Relaxed point defects in LaNi5Ge3 (Cmcm)

Each is one defect in a periodic cell, named by the atoms that it adds and removes. Nearby atoms may have rearranged, and its site needn't be the most stable one. Unless it was free, the lattice is the bulk crystal's, which may come from another functional.

One interstitial F atom (FGe30La10Ni50), relaxed in PBEsol with the lattice free:
91
Lattice="9.36 -6.0167 0.0139 18.72 0 0 0 -0.0262 11.7749" pbc="T T T"
Ni 7.486 -0.007 0.022
Ni 18.724 -0.007 0.022
Ge 7.496 -4.589 0.49
Ge 11.228 -4.595 0.529
Ge 14.982 -4.595 0.529
Ge 18.715 -4.589 0.49
Ge 22.465 -4.593 0.485
Ni 3.745 -2.343 0.787
Ni 7.479 -2.341 0.783
Ni 11.236 -2.332 0.75
Ni 14.974 -2.332 0.75
Ni 18.731 -2.341 0.783
Ni 1.892 -0.619 1.704
Ni 5.598 -0.619 1.704
Ni 9.358 -0.602 1.7
Ni 13.105 -0.629 1.654
Ni 16.852 -0.602 1.7
La 9.358 -4.051 2.946
La 16.853 -4.051 2.946
Ge 7.484 -1.342 2.934
Ge 11.228 -1.334 2.918
Ge 14.982 -1.334 2.918
Ge 18.726 -1.342 2.934
La 13.105 -4.062 2.988
La 20.593 -4.047 2.95
La 24.337 -4.047 2.95
Ge 3.745 -1.352 2.956
Ni 13.105 -0.5 4.085
Ni 1.868 -0.614 4.186
Ni 5.622 -0.614 4.186
Ni 9.352 -0.597 4.169
Ni 16.858 -0.597 4.169
Ni 3.745 -2.331 5.115
Ni 7.479 -2.325 5.107
Ni 11.21 -2.322 5.084
Ni 15.001 -2.322 5.084
Ni 18.731 -2.325 5.107
Ge 7.512 -4.577 5.404
Ge 11.199 -4.591 5.4
Ge 15.011 -4.591 5.4
Ge 18.698 -4.577 5.404
Ge 22.465 -4.564 5.416
Ni 9.376 -6.023 5.929
Ni 16.834 -6.023 5.929
Ni 20.575 -6.002 5.862
Ni 24.355 -6.002 5.862
Ni 3.745 -0.03 5.886
Ge 13.105 -1.373 6.203
Ge 9.343 -1.438 6.341
Ge 16.867 -1.438 6.341
Ni 13.105 -3.679 6.368
Ge 5.609 -1.45 6.372
Ge 20.601 -1.45 6.372
Ni 9.372 -3.684 6.67
Ni 16.838 -3.684 6.67
Ni 20.579 -3.7 6.665
Ni 24.351 -3.7 6.665
Ni 11.288 -5.428 7.609
Ni 14.922 -5.428 7.609
Ni 18.722 -5.421 7.589
Ni 22.465 -5.425 7.584
Ni 26.209 -5.421 7.589
F 13.105 -2.841 8.402
Ge 9.363 -4.68 8.81
Ge 16.847 -4.68 8.81
Ge 20.575 -4.683 8.834
Ge 24.355 -4.683 8.834
La 3.745 -2.174 8.829
La 7.475 -1.988 8.828
La 18.735 -1.988 8.828
La 11.107 -1.83 8.855
La 15.103 -1.83 8.855
Ge 13.105 -5.078 9.046
Ni 11.143 -5.454 10.115
Ni 15.067 -5.454 10.115
Ni 18.7 -5.443 10.076
Ni 22.465 -5.427 10.07
Ni 26.23 -5.443 10.076
Ni 9.37 -3.728 11.011
Ni 16.841 -3.728 11.011
Ni 20.583 -3.733 11.009
Ni 24.347 -3.733 11.009
Ni 13.105 -3.751 11.15
Ge 5.619 -1.488 11.296
Ge 9.332 -1.474 11.313
Ge 13.105 -1.473 11.262
Ge 16.878 -1.474 11.313
Ge 20.591 -1.488 11.296
Ni 3.745 -0.071 11.713
Ni 11.224 -0.031 11.758
Ni 14.986 -0.031 11.758
